Relaxed point defects in HgInAsSe (R3m)

Each is one defect in a periodic cell, named by the atoms that it adds and removes. Nearby atoms may have rearranged, and its site needn't be the most stable one. Unless it was free, the lattice is the bulk crystal's, which may come from another functional.

One Se vacancy (As12Hg12In12Se11, charge -2), loosely relaxed in r2SCAN+rVV10:
47
Lattice="-8.6221 2.489 -7.0916 -2.1555 -8.7115 -7.0916 -10.7777 1.2445 7.0916" pbc="T T T"
As -10.719 -6.169 -11.546
In -10.652 -3.64 -10.752
Se -4.435 -7.35 -8.259
Se -6.559 -3.751 -8.202
Se -15.015 -3.817 -8.063
Se -10.726 -3.627 -8.11
Se -8.557 0.24 -8.131
Hg -17.853 -4.693 -7.742
Hg -8.698 -5.045 -6.977
Hg -10.684 -1.097 -7.034
Hg -12.822 -4.952 -6.902
As -17.253 -4.924 -4.925
As -4.257 -4.969 -4.513
As -15.083 -1.295 -4.52
As -10.75 -1.248 -4.454
As -6.447 -1.244 -4.524
As -12.912 2.494 -4.457
As -8.604 -5.004 -4.379
As -12.706 -5.088 -4.299
In -15.101 -6.126 -3.854
In -17.329 -2.52 -3.792
In -6.326 1.285 -3.778
In -4.261 -2.463 -3.69
In -15.083 1.178 -3.655
In -10.731 1.253 -3.659
In -6.383 -6.2 -3.596
In -12.939 -2.536 -3.645
In -8.572 -2.484 -3.583
In -10.532 -6.347 -3.068
Se -6.47 1.228 -1.111
Se -8.804 -2.647 -0.975
Se -12.852 -2.492 -1.031
Se -4.308 -2.482 -1.046
Se -15.048 1.277 -1.036
Se -10.736 1.304 -1.03
Hg -11.276 -4.796 -0.39
Hg -17.233 0.015 -0.053
Hg -6.547 -3.775 -0.033
Hg -15.1 -3.581 -0.02
Hg -8.661 -0.121 0.004
Hg -12.954 -0.038 0.013
Hg -13.043 -7.113 0.058
Hg -4.337 0.017 0.057
As -10.773 -3.707 2.308
As -12.87 0.022 2.604
As -8.562 0.059 2.623
In -10.697 -1.29 3.393

One Se vacancy (As12Hg12In12Se11, charge -1, atomic moments summing to 0.6 μB), relaxed in r2SCAN+rVV10:
47
Lattice="-8.6221 2.489 -7.0916 -2.1555 -8.7115 -7.0916 -10.7777 1.2445 7.0916" pbc="T T T"
As -10.749 -6.206 -11.578
In -10.687 -3.653 -10.851
Se -4.348 -7.411 -8.257
Se -8.598 -0.04 -8.262
Se -6.515 -3.753 -8.185
Se -10.728 -3.713 -8.192
Se -15.098 -3.771 -8.048
Hg -17.881 -4.603 -7.533
Hg -12.874 -4.97 -6.997
Hg -8.665 -4.99 -6.953
Hg -10.753 -1.258 -7.027
Hg -8.999 2.29 -7.009
As -17.258 -4.928 -4.823
As -4.291 -4.967 -4.526
As -10.762 -1.256 -4.451
As -15.088 -1.246 -4.477
As -6.45 -1.237 -4.519
As -12.777 -5.03 -4.383
As -8.608 -4.975 -4.359
As -12.931 2.501 -4.449
In -15.093 -6.165 -3.85
In -17.294 -2.514 -3.754
In -6.359 1.276 -3.754
In -4.281 -2.473 -3.679
In -6.404 -6.202 -3.582
In -12.952 -2.512 -3.63
In -8.571 -2.456 -3.572
In -15.116 1.236 -3.628
In -10.765 1.245 -3.642
In -10.646 -6.144 -3.081
Se -6.435 1.285 -1.096
Se -12.78 -2.577 -1.017
Se -4.281 -2.468 -1.043
Se -10.755 1.258 -1.019
Se -15.086 1.402 -1.014
Se -8.683 -2.483 -0.949
Hg -10.789 -4.555 -0.483
Hg -13.002 -0.049 -0.052
Hg -6.484 -3.725 0.01
Hg -15.05 -3.641 -0.032
Hg -17.171 0.001 -0.025
Hg -8.587 0.049 0.105
Hg -4.328 0.034 0.066
As -10.739 -3.781 2.238
As -12.919 0.006 2.545
As -8.59 0.158 2.72
In -10.732 -1.292 3.232

One As vacancy (As11Hg12In12Se12, charge -3), relaxed in r2SCAN+rVV10:
47
Lattice="-8.6221 2.489 -7.0916 -2.1555 -8.7115 -7.0916 -10.7777 1.2445 7.0916" pbc="T T T"
Hg -10.459 -6.033 -13.458
In -11.107 -4.314 -11.084
Se -10.774 -3.642 -8.321
Se -4.165 -7.536 -8.152
Se -15.063 -3.733 -8.21
Se -6.502 -3.747 -8.238
Se -8.605 0.175 -8.148
Hg -8.752 -5.041 -7.202
Hg -4.425 -5.07 -7.11
Hg -12.811 -4.887 -7.077
Hg -6.593 -1.282 -7.117
Hg -17.235 -4.915 -7.048
Hg -10.672 -1.24 -7.025
As -8.69 -5.016 -4.614
As -17.508 -5.078 -4.485
As -4.338 -4.954 -4.534
As -13.002 -4.884 -4.499
As -19.616 -1.423 -4.482
As -15.111 -1.262 -4.527
As -6.457 -1.281 -4.539
As -10.708 -0.976 -4.44
As -12.666 2.414 -4.44
In -7.129 1.243 -3.972
In -10.856 -6.269 -3.767
In -6.505 -6.238 -3.784
In -17.335 -2.544 -3.785
In -8.652 -2.513 -3.783
In -15.223 -6.154 -3.66
In -4.294 -2.48 -3.684
In -12.85 -2.369 -3.69
In -14.94 1.248 -3.694
In -10.105 1.63 -3.482
Se -10.706 -6.184 -1.177
Se -6.39 1.209 -1.219
Se -12.937 -2.498 -1.065
Se -8.613 -2.464 -1.117
Se -4.274 -2.467 -1.054
Se -15.091 1.248 -1.067
Se -10.768 1.255 -0.91
Hg -10.725 -3.761 0.044
Hg -6.464 -3.727 -0.032
Hg -8.494 0.063 0.015
Hg -13.017 -0.052 0.067
Hg -4.261 0.086 0.069
As -8.572 -0.108 2.594
As -12.887 0.025 2.635
In -10.782 -1.395 3.433

One As vacancy (As11Hg12In12Se12, charge +1), relaxed in r2SCAN+rVV10:
47
Lattice="-8.6221 2.489 -7.0916 -2.1555 -8.7115 -7.0916 -10.7777 1.2445 7.0916" pbc="T T T"
Hg -10.896 -6.282 -12.901
In -10.782 -3.304 -10.701
Se -10.807 -3.826 -8.188
Se -15.1 -3.748 -8.158
Se -4.109 -7.653 -8.109
Se -6.455 -3.723 -8.084
Se -8.693 0.275 -8.118
Hg -10.712 -1.259 -7.255
Hg -17.362 -4.918 -7.222
Hg -13.023 -5.097 -7.034
Hg -8.621 -4.972 -7.007
As -4.366 -4.965 -4.655
As -10.734 -1.252 -4.651
As -6.485 -1.306 -4.656
As -17.184 -4.927 -4.587
As -19.321 -1.233 -4.591
As -12.919 2.526 -4.649
As -12.912 -4.94 -4.479
As -15.106 -1.256 -4.538
As -8.658 -5.003 -4.432
In -10.742 1.264 -3.935
In -4.297 -2.483 -3.77
In -6.458 -6.229 -3.684
In -8.624 -2.486 -3.682
In -12.913 -2.417 -3.713
In -15.022 1.225 -3.714
In -10.823 -6.254 -3.563
In -15.056 -6.216 -3.639
In -17.244 -2.496 -3.594
In -6.088 1.015 -3.607
Se -10.717 1.282 -1.273
Se -12.909 -2.464 -1.09
Se -8.642 -2.492 -1.066
Se -4.322 -2.488 -1.138
Se -15.065 1.255 -1.091
Se -6.564 1.271 -1.099
Se -11.062 -6.388 -0.902
Hg -15.05 -3.907 -0.187
Hg -17.393 0.128 -0.187
Hg -4.294 0.079 -0.161
Hg -10.787 -3.864 -0.134
Hg -6.461 -3.728 -0.028
Hg -12.898 0.03 -0.034
Hg -8.771 -0.013 0.052
As -12.892 0.023 2.544
As -8.585 -0.007 2.607
In -10.758 -1.234 3.447

One As vacancy (As11Hg12In12Se12, charge -1), relaxed in r2SCAN+rVV10:
47
Lattice="-8.6221 2.489 -7.0916 -2.1555 -8.7115 -7.0916 -10.7777 1.2445 7.0916" pbc="T T T"
In -11.134 -4.177 -10.787
Se -6.467 -3.835 -8.179
Se -15.024 -3.736 -8.228
Se -10.821 -3.607 -8.177
Se -8.602 0.13 -8.192
Se -4.034 -7.684 -8.014
Hg -4.314 -5.166 -7.152
Hg -17.196 -4.924 -7.153
Hg -6.588 -1.315 -7.195
Hg -8.753 -4.988 -7.12
Hg -12.854 -4.972 -6.979
Hg -10.721 -1.091 -7.028
Hg -8.06 2.128 -6.009
As -4.33 -4.946 -4.569
As -6.465 -1.405 -4.601
As -17.127 -5.028 -4.546
As -8.763 -4.962 -4.527
As -19.613 -1.532 -4.474
As -15.123 -1.243 -4.543
As -10.726 -0.818 -4.456
As -12.901 -4.829 -4.417
In -6.392 1.119 -3.976
In -6.537 -6.112 -3.781
In -10.516 1.894 -3.768
In -17.3 -2.543 -3.71
In -4.25 -2.484 -3.714
In -8.744 -2.431 -3.74
In -12.846 -2.272 -3.671
In -15.047 1.258 -3.736
In -10.862 -6.314 -3.634
In -14.988 -6.206 -3.54
Se -6.588 1.301 -1.31
Se -12.922 -2.459 -1.054
Se -8.676 -2.505 -1.089
Se -4.331 -2.439 -1.092
Se -15.106 1.247 -1.105
Se -10.767 1.35 -1.14
Se -10.867 -6.339 -0.986
Hg -4.34 0.152 -0.171
Hg -10.795 -3.825 0.035
Hg -6.496 -3.751 -0.043
Hg -12.96 0.037 -0.013
Hg -8.677 0.025 -0.025
As -4.337 0.104 2.449
As -8.67 -0.106 2.557
As -12.87 0.044 2.572
In -10.851 -1.463 3.377

One As vacancy (As11Hg12In12Se12, charge -2, atomic moments summing to 0.6 μB), relaxed in r2SCAN+rVV10:
47
Lattice="-8.6221 2.489 -7.0916 -2.1555 -8.7115 -7.0916 -10.7777 1.2445 7.0916" pbc="T T T"
Hg -10.369 -6.206 -13.414
In -11.115 -4.222 -10.947
Se -10.794 -3.632 -8.256
Se -6.502 -3.789 -8.209
Se -15.049 -3.733 -8.213
Se -8.595 0.145 -8.169
Se -4.084 -7.591 -8.08
Hg -8.77 -5.04 -7.154
Hg -4.389 -5.094 -7.128
Hg -6.582 -1.305 -7.137
Hg -17.183 -4.93 -7.047
Hg -12.837 -4.934 -7.044
Hg -10.689 -1.175 -7.02
As -8.735 -5.02 -4.562
As -6.468 -1.33 -4.557
As -17.404 -5.09 -4.477
As -12.979 -4.867 -4.468
As -4.354 -4.942 -4.549
As -19.605 -1.466 -4.485
As -15.117 -1.264 -4.531
As -12.756 2.465 -4.518
As -10.705 -0.924 -4.442
In -6.955 1.216 -4.014
In -6.523 -6.207 -3.783
In -17.32 -2.565 -3.752
In -8.684 -2.503 -3.772
In -10.888 -6.302 -3.703
In -4.28 -2.474 -3.701
In -12.85 -2.335 -3.683
In -14.971 1.243 -3.709
In -15.147 -6.18 -3.608
In -10.21 1.735 -3.636
Se -6.479 1.245 -1.26
Se -10.739 -6.214 -1.082
Se -12.931 -2.476 -1.06
Se -8.618 -2.468 -1.108
Se -4.288 -2.455 -1.074
Se -15.098 1.252 -1.081
Se -10.75 1.29 -1.028
Hg -10.731 -3.724 0.043
Hg -6.46 -3.732 -0.033
Hg -12.988 -0.003 0.025
Hg -8.563 0.065 0.011
Hg -4.286 0.109 -0.025
As -8.604 -0.118 2.588
As -12.875 0.03 2.603
In -10.808 -1.424 3.409

One interstitial Se atom (As12Hg12In12Se13, charge -2), loosely relaxed in r2SCAN+rVV10:
49
Lattice="-8.6221 2.489 -7.0916 -2.1555 -8.7115 -7.0916 -10.7777 1.2445 7.0916" pbc="T T T"
As -10.786 -6.058 -11.527
In -10.726 -3.476 -10.578
Se -10.354 -1.055 -9.252
Se -8.41 -7.321 -8.301
Se -4.309 -7.528 -8.183
Se -6.578 -3.648 -8.192
Se -15.095 -3.734 -8.127
Se -11.02 -4.099 -7.998
Hg -17.318 -4.98 -7.195
Hg -4.573 -5.061 -7.085
Hg -8.706 -4.919 -7.058
Hg -13.167 -5.314 -6.995
Hg -6.616 -1.176 -6.957
Hg -8.676 2.382 -6.967
Hg -11.059 -1.367 -6.858
As -19.357 -1.208 -4.698
As -17.286 -4.978 -4.598
As -12.979 -5.011 -4.459
As -8.624 -4.976 -4.492
As -4.343 -4.989 -4.532
As -15.148 -1.241 -4.464
As -12.942 2.514 -4.483
As -6.3 -1.334 -4.436
As -10.791 -1.244 -4.38
In -6.519 1.212 -3.824
In -15.163 -6.237 -3.721
In -10.776 -6.237 -3.689
In -6.468 -6.203 -3.653
In -17.318 -2.505 -3.731
In -12.994 -2.51 -3.689
In -8.538 -2.48 -3.739
In -15.113 1.279 -3.697
In -10.756 1.317 -3.718
In -4.01 -2.59 -3.457
Se -18.236 1.948 -1.428
Se -10.776 -6.075 -1.095
Se -13.111 -2.565 -1.085
Se -8.699 -2.331 -1.137
Se -10.715 1.06 -1.124
Se -14.987 1.228 -1.101
Se -4.717 -2.447 -0.902
Hg -10.825 -3.633 -0.147
Hg -12.951 -0.064 -0.106
Hg -8.316 0.188 -0.133
Hg -4.293 -0.019 0.045
Hg -6.828 -3.773 0.086
As -12.884 0.054 2.429
As -8.556 0.055 2.397
In -10.71 -1.197 3.31

One interstitial Se atom (As12Hg12In12Se13, charge -1, atomic moments summing to 0.7 μB), relaxed in r2SCAN+rVV10:
49
Lattice="-8.6221 2.489 -7.0916 -2.1555 -8.7115 -7.0916 -10.7777 1.2445 7.0916" pbc="T T T"
Hg -10.868 -6.218 -14.037
As -10.762 -6.085 -11.505
In -10.699 -3.518 -10.609
Se -10.123 -1.03 -9.147
Se -8.466 -7.332 -8.272
Se -4.343 -7.495 -8.16
Se -6.567 -3.663 -8.171
Se -15.115 -3.737 -8.141
Se -11.037 -4.01 -8.025
Hg -17.284 -4.968 -7.12
Hg -4.511 -5.014 -7.056
Hg -8.737 -4.899 -7.076
Hg -13.162 -5.26 -7.01
Hg -6.541 -1.219 -6.935
Hg -11.084 -1.338 -6.812
As -19.348 -1.243 -4.725
As -17.272 -4.962 -4.548
As -12.97 -4.983 -4.472
As -8.623 -4.969 -4.509
As -4.309 -4.976 -4.492
As -15.116 -1.245 -4.476
As -12.93 2.522 -4.492
As -6.267 -1.335 -4.411
As -10.761 -1.233 -4.343
In -6.492 1.202 -3.798
In -15.134 -6.208 -3.693
In -10.784 -6.225 -3.728
In -6.469 -6.194 -3.665
In -17.288 -2.477 -3.706
In -12.964 -2.495 -3.666
In -8.51 -2.482 -3.731
In -15.094 1.269 -3.731
In -10.754 1.325 -3.699
In -3.961 -2.577 -3.451
Se -18.585 1.773 -1.368
Se -10.792 -6.216 -1.128
Se -13.078 -2.551 -1.064
Se -8.708 -2.398 -1.126
Se -10.791 1.09 -1.101
Se -15.104 1.276 -1.129
Se -4.646 -2.48 -0.914
Hg -10.836 -3.769 -0.181
Hg -8.41 0.139 -0.203
Hg -13.07 -0.031 -0.126
Hg -4.343 -0.019 0.037
Hg -6.789 -3.784 0.074
As -12.895 0.089 2.417
As -8.509 0.074 2.354
In -10.676 -1.179 3.055

One interstitial As atom (As13Hg12In12Se12, charge +1), relaxed in r2SCAN+rVV10:
49
Lattice="-8.6221 2.489 -7.0916 -2.1555 -8.7115 -7.0916 -10.7777 1.2445 7.0916" pbc="T T T"
As -10.761 -6.221 -11.69
In -10.796 -3.738 -10.872
Se -15.211 -3.805 -8.366
Se -10.803 -3.759 -8.25
Se -4.315 -7.444 -8.24
Se -8.57 -0.007 -8.236
Se -6.56 -3.786 -7.963
Hg -13.004 -4.892 -7.16
Hg -10.717 -1.301 -7.218
Hg -8.786 -5.101 -7.083
Hg -17.438 -4.823 -6.97
Hg -15.032 -1.186 -6.1
As -10.846 -1.209 -4.657
As -12.963 -4.965 -4.59
As -8.641 -4.992 -4.552
As -4.302 -4.979 -4.607
As -6.461 -1.246 -4.604
As -12.932 2.414 -4.641
As -17.233 -4.945 -4.451
As -19.365 -1.262 -4.449
In -6.456 -6.292 -3.923
In -8.685 -2.448 -3.933
In -4.23 -2.447 -3.947
In -15.076 -6.261 -3.76
In -10.8 -6.233 -3.83
In -6.47 1.223 -3.78
In -10.744 1.256 -3.773
In -12.809 -2.564 -3.595
As -15.08 -1.231 -3.649
In -15.089 1.403 -3.575
In -17.335 -2.547 -3.453
As -6.411 -3.694 -1.464
Se -8.772 -2.554 -1.288
Se -4.051 -2.368 -1.337
Se -10.856 -6.252 -1.191
Se -6.495 1.203 -1.159
Se -10.671 1.308 -1.166
Se -12.767 -2.535 -0.986
Se -15.024 1.433 -0.97
Hg -12.829 0.048 -0.206
Hg -15.038 -3.724 -0.092
Hg -8.597 -0.113 -0.064
Hg -17.174 0.041 -0.089
Hg -4.346 0.014 -0.11
Hg -0.081 -0.036 -0.062
Hg -10.752 -3.935 0.119
As -12.864 0.029 2.373
As -8.622 -0.03 2.505
In -10.795 -1.228 3.337

One interstitial As atom (As13Hg12In12Se12, charge +3), loosely relaxed in r2SCAN+rVV10:
49
Lattice="-8.6221 2.489 -7.0916 -2.1555 -8.7115 -7.0916 -10.7777 1.2445 7.0916" pbc="T T T"
As -10.747 -6.201 -11.665
In -10.733 -3.707 -10.895
Se -10.836 -4.045 -8.293
Se -14.974 -3.692 -8.184
Se -6.46 -3.732 -8.214
Se -4.276 -7.68 -8.149
Se -8.791 0.132 -8.148
Hg -8.569 -4.945 -7.1
Hg -13.051 -5.194 -7.035
Hg -17.056 -4.964 -7.03
Hg -20.899 -4.596 -6.993
Hg -15.335 -1.379 -6.972
Hg -4.342 -4.72 -6.939
Hg -10.898 -1.952 -6.905
Hg -6.248 -1.404 -6.938
As -8.618 -4.976 -4.563
As -17.184 -4.961 -4.484
As -12.964 -5.014 -4.502
As -10.772 -1.289 -4.468
As -19.354 -1.199 -4.481
As -15.032 -1.209 -4.468
As -12.972 2.52 -4.463
As -4.31 -4.954 -4.422
As -6.451 -1.253 -4.422
In -10.774 1.248 -3.866
In -10.777 -6.219 -3.805
In -6.424 1.271 -3.807
In -15.086 -6.321 -3.724
In -6.489 -6.183 -3.698
In -17.194 -2.462 -3.745
In -12.932 -2.544 -3.695
In -8.604 -2.529 -3.702
In -4.224 -2.434 -3.706
In -15.141 1.276 -3.694
Se -10.418 -6.018 -1.208
Se -10.879 1.188 -1.23
Se -6.763 1.351 -1.205
Se -12.916 -2.62 -1.084
Se -8.535 -2.405 -1.096
Se -15.184 1.317 -1.084
Se -4.093 -2.358 -1.039
As -2.119 -1.222 -0.166
Hg -13.054 -0.08 -0.228
Hg -10.667 -3.584 0.066
Hg -8.869 0.012 0.056
Hg -4.987 0.257 0.197
As -12.941 -0.001 2.375
As -8.673 -0.005 2.589
In -10.866 -1.191 3.367

One interstitial As atom (As13Hg12In12Se12, charge -1), loosely relaxed in r2SCAN+rVV10:
49
Lattice="-8.6221 2.489 -7.0916 -2.1555 -8.7115 -7.0916 -10.7777 1.2445 7.0916" pbc="T T T"
Hg -11.065 -6.2 -13.8
As -10.815 -6.199 -11.321
In -10.786 -3.65 -10.669
Se -14.815 -3.652 -8.187
Se -4.445 -7.443 -8.059
Se -10.757 -3.876 -8.08
Se -8.886 -0.202 -8.114
Hg -8.317 -4.778 -7.302
Hg -12.955 -5.194 -7.069
Hg -17.099 -4.67 -6.959
Hg -11.008 -1.452 -7.022
As -8.493 -4.936 -4.756
As -6.465 -1.216 -4.554
As -12.931 -4.937 -4.511
As -4.296 -4.938 -4.492
As -10.78 -1.265 -4.473
As -15.084 -1.196 -4.526
As -17.15 -4.996 -4.429
As -19.418 -1.192 -4.443
As -12.948 2.499 -4.446
In -10.685 -6.14 -3.976
In -6.451 -6.188 -3.689
In -17.237 -2.472 -3.739
In -12.955 -2.459 -3.655
In -8.584 -2.524 -3.732
In -4.314 -2.443 -3.689
In -6.413 1.243 -3.695
In -14.987 -6.251 -3.569
In -10.834 1.205 -3.601
In -15.125 1.283 -3.636
As -9.971 -5.753 -1.427
Se -8.62 -2.566 -1.125
Se -4.297 -2.41 -1.067
Se -17.005 -2.268 -1.146
Se -6.479 1.343 -1.085
Se -12.903 -2.464 -1.037
Se -10.823 1.087 -0.999
Se -15.091 1.439 -1.017
Hg -8.538 -0.156 -0.083
Hg -15.037 -3.716 0.031
Hg -6.439 -3.656 -0.009
Hg -13.134 0.009 0.04
Hg -17.335 0.245 -0.04
Hg -10.951 -3.995 0.119
Hg -4.478 0.032 0.089
As -8.602 0.013 2.464
As -12.918 0.011 2.606
In -10.743 -1.171 3.476
Se -9.431 1.168 5.54

One interstitial As atom (As13Hg12In12Se12, charge -3), loosely relaxed in r2SCAN+rVV10:
49
Lattice="-8.6221 2.489 -7.0916 -2.1555 -8.7115 -7.0916 -10.7777 1.2445 7.0916" pbc="T T T"
As -10.829 -6.251 -11.68
In -10.9 -3.761 -10.847
Se -4.314 -7.338 -8.177
Se -6.678 -3.862 -8.214
Se -10.92 -3.669 -8.215
Se -8.547 -0.06 -8.192
Se -15.319 -4.059 -7.977
Hg -8.947 -5.173 -7.143
Hg -17.414 -5.285 -6.978
Hg -13.035 -4.93 -7.05
Hg -15 -1.204 -6.882
Hg -10.973 -1.222 -6.932
As -4.282 -4.949 -4.773
As -6.431 -1.228 -4.79
As -8.689 -5.023 -4.592
As -12.945 -4.996 -4.475
As -17.31 -5.043 -4.435
As -10.615 -1.361 -4.414
As -19.482 -1.275 -4.449
As -15.087 -1.249 -4.37
As -12.945 2.687 -4.406
In -4.275 -2.46 -3.768
In -6.557 1.15 -3.756
In -10.85 1.195 -3.816
In -15.098 -6.255 -3.676
In -17.304 -2.525 -3.725
In -12.859 -2.5 -3.705
In -15.058 1.312 -3.719
In -10.786 -6.224 -3.636
In -6.427 -5.889 -3.477
In -8.302 -2.625 -3.495
As -6.065 -3.513 -2.224
Se -3.109 -1.784 -1.385
Se -10.572 1.37 -1.197
Se -12.965 -2.348 -1.116
Se -14.992 1.088 -1.131
Se -6.486 1.077 -1.123
Se -10.803 -6.267 -1.019
Se -8.99 -2.508 -0.9
Hg -15.133 -3.618 -0.222
Hg -17.221 -0.095 -0.24
Hg -0.091 -0.048 -0.093
Hg -12.629 0.17 -0.104
Hg -11.057 -3.787 0.089
Hg -8.647 -0.094 0.053
Hg -4.373 -0.145 0.163
As -12.889 0.029 2.426
As -8.644 0.002 2.622
In -10.814 -1.243 3.398

One interstitial Hg atom (As12Hg13In12Se12, charge +2), loosely relaxed in r2SCAN+rVV10:
49
Lattice="-8.6221 2.489 -7.0916 -2.1555 -8.7115 -7.0916 -10.7777 1.2445 7.0916" pbc="T T T"
As -10.753 -6.126 -11.652
In -10.773 -3.61 -10.908
Se -10.834 -4.073 -8.299
Se -4.34 -7.526 -8.191
Se -15.079 -3.832 -8.231
Se -6.463 -3.831 -8.22
Hg -13.108 -5.236 -7.061
Hg -4.319 -5.06 -7.12
Hg -17.286 -5.048 -7.144
Hg -8.575 -5.048 -7.058
Hg -6.419 -1.493 -7.061
Hg -15.25 -1.571 -6.94
Hg -10.872 -2.275 -6.579
As -17.198 -4.939 -4.589
As -4.329 -4.907 -4.561
As -6.521 -1.165 -4.552
As -12.955 2.54 -4.553
As -12.936 -4.962 -4.526
As -8.616 -4.944 -4.519
As -19.356 -1.186 -4.534
As -15.064 -1.213 -4.448
As -10.777 -1.229 -4.322
In -6.447 -6.175 -3.751
In -4.362 -2.407 -3.822
In -6.427 1.338 -3.809
In -10.768 1.373 -3.81
In -15.086 -6.207 -3.717
In -10.774 -6.193 -3.74
In -17.234 -2.472 -3.736
In -15.102 1.301 -3.736
In -12.967 -2.509 -3.6
In -8.567 -2.496 -3.636
Se -10.853 1.122 -1.19
Se -6.506 1.291 -1.2
Se -19.009 1.5 -1.217
Se -10.657 -6.082 -1.135
Se -4.541 -2.43 -1.147
Hg -2.063 -2.295 -1.068
Se -15.166 1.214 -1.122
Se -12.921 -2.544 -1.012
Se -8.467 -2.476 -1.04
Hg -8.649 0.055 -0.12
Hg -12.794 -7.142 0
Hg -10.669 -3.628 -0.005
Hg -13.065 -0.049 -0.038
Hg -4.489 0.104 0.001
As -8.561 0.083 2.433
As -12.926 0.027 2.531
In -10.686 -1.16 3.213

One interstitial In atom (As12Hg12In13Se12, charge +3), loosely relaxed in r2SCAN+rVV10:
49
Lattice="-8.6221 2.489 -7.0916 -2.1555 -8.7115 -7.0916 -10.7777 1.2445 7.0916" pbc="T T T"
As -10.774 -6.224 -11.562
In -10.715 -3.723 -10.837
Se -4.31 -7.451 -8.17
Se -10.79 -3.804 -8.226
Se -6.557 -3.786 -8.21
Se -15.059 -3.709 -8.193
Se -8.608 -0.003 -8.166
Hg -17.203 -4.931 -7.103
Hg -12.977 -4.949 -7.08
Hg -8.718 -5.032 -7.046
Hg -21.3 -4.82 -6.979
Hg -4.416 -4.723 -7.004
Hg -6.297 -1.46 -7.009
Hg -10.837 -1.551 -6.93
Hg -15.372 -1.402 -6.937
As -17.242 -4.928 -4.553
As -19.353 -1.271 -4.55
As -12.894 -4.957 -4.534
As -8.618 -4.979 -4.515
As -4.293 -5.034 -4.496
As -6.501 -1.204 -4.498
As -15.03 -1.217 -4.442
As -10.771 -1.237 -4.425
As -12.917 2.484 -4.424
In -15.079 -6.116 -3.797
In -4.401 -2.545 -3.784
In -10.77 -6.219 -3.735
In -6.48 -6.211 -3.716
In -17.187 -2.46 -3.727
In -12.908 -2.511 -3.655
In -8.611 -2.51 -3.718
In -10.758 1.248 -3.667
In -15.089 1.268 -3.66
In -6.423 1.289 -3.745
In -2.166 -1.249 -1.765
Se -10.688 -6.168 -1.128
Se -8.588 -2.472 -1.103
Se -4.33 -2.498 -1.06
Se -6.539 1.269 -1.134
Se -12.927 -2.55 -1.025
Se -15.136 1.28 -1.029
Se -10.735 1.27 -1.036
Hg -12.936 -0.001 -0.339
Hg -10.715 -3.719 -0.007
Hg -8.627 -0.051 0.019
Hg -4.616 0.109 0.166
As -12.932 -0.002 2.565
As -8.58 0.019 2.564
In -10.678 -1.292 3.297

One interstitial In atom (As12Hg12In13Se12, charge +1), loosely relaxed in r2SCAN+rVV10:
49
Lattice="-8.6221 2.489 -7.0916 -2.1555 -8.7115 -7.0916 -10.7777 1.2445 7.0916" pbc="T T T"
As -10.766 -6.215 -11.622
In -10.758 -3.76 -10.755
Se -4.302 -7.694 -8.224
Se -6.522 -3.763 -8.163
Se -8.808 0.125 -8.228
Se -15.102 -3.762 -8.12
Se -10.734 -3.706 -8.145
Hg -21.384 -4.874 -7.066
Hg -15.143 -1.285 -7.066
Hg -10.907 -1.257 -7.073
Hg -17.252 -5.012 -7.045
Hg -8.681 -5.003 -7.008
Hg -12.911 -4.857 -7.049
Hg -4.519 -5.519 -6.921
Hg -7.018 -1.13 -6.921
As -17.261 -4.974 -4.49
As -8.608 -4.969 -4.458
As -12.913 -4.946 -4.499
As -19.404 -1.256 -4.491
As -15.097 -1.25 -4.503
As -10.79 -1.25 -4.523
As -12.945 2.478 -4.514
As -4.332 -5.048 -4.397
As -6.537 -1.223 -4.394
In -4.294 -2.477 -3.785
In -10.775 1.243 -3.786
In -15.074 -6.179 -3.749
In -10.774 -6.219 -3.718
In -17.249 -2.49 -3.69
In -12.938 -2.467 -3.681
In -15.077 1.225 -3.675
In -6.482 1.277 -3.658
In -6.498 -6.271 -3.628
In -8.678 -2.492 -3.626
Se -10.482 1.408 -1.177
Se -10.704 -6.182 -1.101
Se -4.368 -2.525 -1.147
Se -12.883 -2.438 -1.081
Se -15.022 1.251 -1.075
Se -8.642 -2.489 -1.026
Se -6.411 1.276 -1.049
Hg -10.799 -3.726 0.046
Hg -4.39 -0.116 0.028
Hg -8.485 -0.044 0.042
Hg -12.43 0.271 0.009
In -15.07 -1.242 0.232
As -12.865 0.042 2.559
As -8.582 0.004 2.592
In -10.732 -1.249 3.341

One interstitial In atom (As12Hg12In13Se12, charge +2, atomic moments summing to 0.6 μB), loosely relaxed in r2SCAN+rVV10:
49
Lattice="-8.6221 2.489 -7.0916 -2.1555 -8.7115 -7.0916 -10.7777 1.2445 7.0916" pbc="T T T"
As -10.771 -6.219 -11.619
In -10.754 -3.756 -10.773
Se -4.317 -7.767 -8.245
Se -10.726 -3.686 -8.163
Se -8.875 0.145 -8.245
Se -15.086 -3.781 -8.14
Se -6.468 -3.736 -8.1
Hg -21.382 -4.876 -7.058
Hg -15.19 -1.31 -7.091
Hg -4.5 -5.611 -6.951
Hg -8.755 -5.049 -6.997
Hg -17.25 -4.919 -7.002
Hg -12.888 -4.836 -7.023
Hg -10.952 -1.261 -7.04
Hg -7.089 -1.079 -6.949
As -17.25 -4.952 -4.457
As -8.596 -4.961 -4.461
As -4.313 -5.019 -4.463
As -12.915 -4.948 -4.475
As -19.381 -1.263 -4.452
As -10.8 -1.257 -4.492
As -15.079 -1.239 -4.524
As -6.508 -1.222 -4.462
As -12.956 2.473 -4.487
In -15.08 -6.2 -3.764
In -4.304 -2.479 -3.768
In -10.779 1.241 -3.779
In -6.479 -6.256 -3.655
In -10.762 -6.211 -3.726
In -17.199 -2.465 -3.655
In -6.473 1.278 -3.68
In -12.956 -2.47 -3.649
In -8.657 -2.481 -3.649
In -15.089 1.213 -3.646
Se -4.397 -2.541 -1.151
Se -10.439 1.435 -1.178
Se -10.706 -6.181 -1.105
Se -6.396 1.271 -1.069
Se -12.914 -2.453 -1.015
Se -8.655 -2.465 -1.043
Se -15.046 1.231 -1.011
In -15.055 -1.233 0.044
Hg -12.357 0.315 0.01
Hg -10.721 -3.77 0.095
Hg -4.422 -0.15 0.056
Hg -8.463 -0.035 0.071
As -12.902 0.019 2.509
As -8.589 0.003 2.618
In -10.754 -1.248 3.33
